Relaxed crystal structures

Ca2Ni3As4 (P4mm), relaxed in r2SCAN:
{"group": "P4mm", "cell": {"a": 4.055, "c": 9.621}, "sites": [["Ca", "1a", 0, 0, 0], ["Ca", "1b", 0.5, 0.5, 0.4968], ["Ni", "1a", 0, 0, 0.3666], ["Ni", "2c", 0.5, 0, 0.7431], ["As", "1a", 0, 0, 0.6132], ["As", "1b", 0.5, 0.5, 0.8679], ["As", "2c", 0.5, 0, 0.2432]]}

Li3NiAs2 (Pn-3m), relaxed in PBE:
{"group": "Pn-3m", "origin": 1, "cell": {"a": 5.778}, "sites": [["Ni", "2a", 0, 0, 0], ["As", "4b", 0.25, 0.25, 0.25], ["Li", "6d", 0, 0.5, 0.5]]}

Cr2NiAs3 (R-3c), relaxed in r2SCAN:
{"group": "R-3c", "cell": {"a": 6.408, "c": 16.087}, "sites": [["Ni", "6b", 0, 0, 0], ["Cr", "12c", 0, 0, 0.3314], ["As", "18e", 0.3432, 0, 0.25]]}

Ni2Sn3As3 (R-3), relaxed in r2SCAN:
{"group": "R-3", "cell": {"a": 12.3, "c": 7.591}, "sites": [["Ni", "3b", 0, 0, 0.5], ["Ni", "9d", 0.5, 0, 0.5], ["As", "18f", 0.1691, 0.0011, 0.3257], ["Sn", "18f", 0.0683, 0.7852, 0.1352]]}

Ni2Sn3As3 (R-3), no spin, relaxed in r2SCAN:
{"group": "R-3", "cell": {"a": 12.321, "c": 7.556}, "sites": [["Ni", "3b", 0, 0, 0.5], ["Ni", "9d", 0.5, 0, 0.5], ["Sn", "18f", 0.1625, 0.9801, 0.3301], ["As", "18f", 0.0566, 0.7792, 0.1108]]}

Ni4Sn7As6 (R-3), relaxed in r2SCAN:
{"group": "R-3", "cell": {"a": 12.387, "c": 7.67}, "sites": [["Ni", "3b", 0, 0, 0.5], ["Ni", "9d", 0.5, 0, 0.5], ["As", "18f", 0.1672, -0.0003, 0.3248], ["Sn", "18f", 0.0683, 0.7814, 0.1334], ["Sn", "3a", 0, 0, 0]]}

Ni2Sb3As3 (R-3), relaxed in r2SCAN:
{"group": "R-3", "cell": {"a": 12.368, "c": 7.629}, "sites": [["Ni", "3b", 0, 0, 0.5], ["Ni", "9d", 0.5, 0, 0.5], ["As", "18f", 0.1669, -0.0045, 0.3347], ["Sb", "18f", 0.0669, 0.7878, 0.1332]]}

Ni2SnSb3As2 (P-1), relaxed in r2SCAN:
{"group": "P-1", "cell": {"a": 7.663, "b": 7.695, "c": 7.701, "alpha": 108.28, "beta": 110.3, "gamma": 109.49}, "sites": [["Ni", "1h", 0.5, 0.5, 0.5], ["Ni", "1d", 0.5, 0, 0], ["Ni", "1c", 0, 0.5, 0], ["Ni", "1b", 0, 0, 0.5], ["Sn", "2i", 0.4909, 0.1601, 0.3333], ["Sb", "2i", 0.1759, 0.8406, 0.3346], ["As", "2i", 0.3389, 0.4972, 0.1627], ["Sb", "2i", 0.3443, 0.1977, 0.854], ["As", "2i", 0.1673, 0.3435, 0.5023], ["Sb", "2i", 0.8524, 0.3436, 0.1979]]}

Ni4Sn3Sb3As6 (R3), no spin, relaxed in r2SCAN:
{"group": "R3", "cell": {"a": 12.277, "c": 7.634}, "sites": [["Ni", "3a", 0, 0, 0.5], ["Ni", "9b", 0.4968, -0.0013, 0.4944], ["As", "9b", 0.1673, 0.9968, 0.3278], ["As", "9b", 0.8311, 0.0036, 0.6645], ["Sn", "9b", 0.0654, 0.7876, 0.1253], ["Sb", "9b", 0.9327, 0.2102, 0.8643]]}

NiSnSbAs (P-1), relaxed in r2SCAN:
{"group": "P-1", "cell": {"a": 7.643, "b": 7.66, "c": 7.67, "alpha": 108.48, "beta": 110.2, "gamma": 109.07}, "sites": [["Ni", "1h", 0.5, 0.5, 0.5], ["Ni", "1d", 0.5, 0, 0], ["Ni", "1c", 0, 0.5, 0], ["Ni", "1b", 0, 0, 0.5], ["Sb", "2i", 0.4932, 0.1589, 0.33], ["Sb", "2i", 0.1709, 0.8382, 0.3318], ["As", "2i", 0.335, 0.498, 0.1568], ["Sn", "2i", 0.3453, 0.2015, 0.8548], ["As", "2i", 0.1627, 0.3384, 0.504], ["Sn", "2i", 0.8522, 0.3401, 0.1961]]}

Mn2NiAs3 (R-3c), relaxed in r2SCAN:
{"group": "R-3c", "cell": {"a": 6.396, "c": 16.448}, "sites": [["Ni", "6b", 0, 0, 0], ["Mn", "12c", 0, 0, 0.3343], ["As", "18e", 0.3408, 0, 0.25]]}
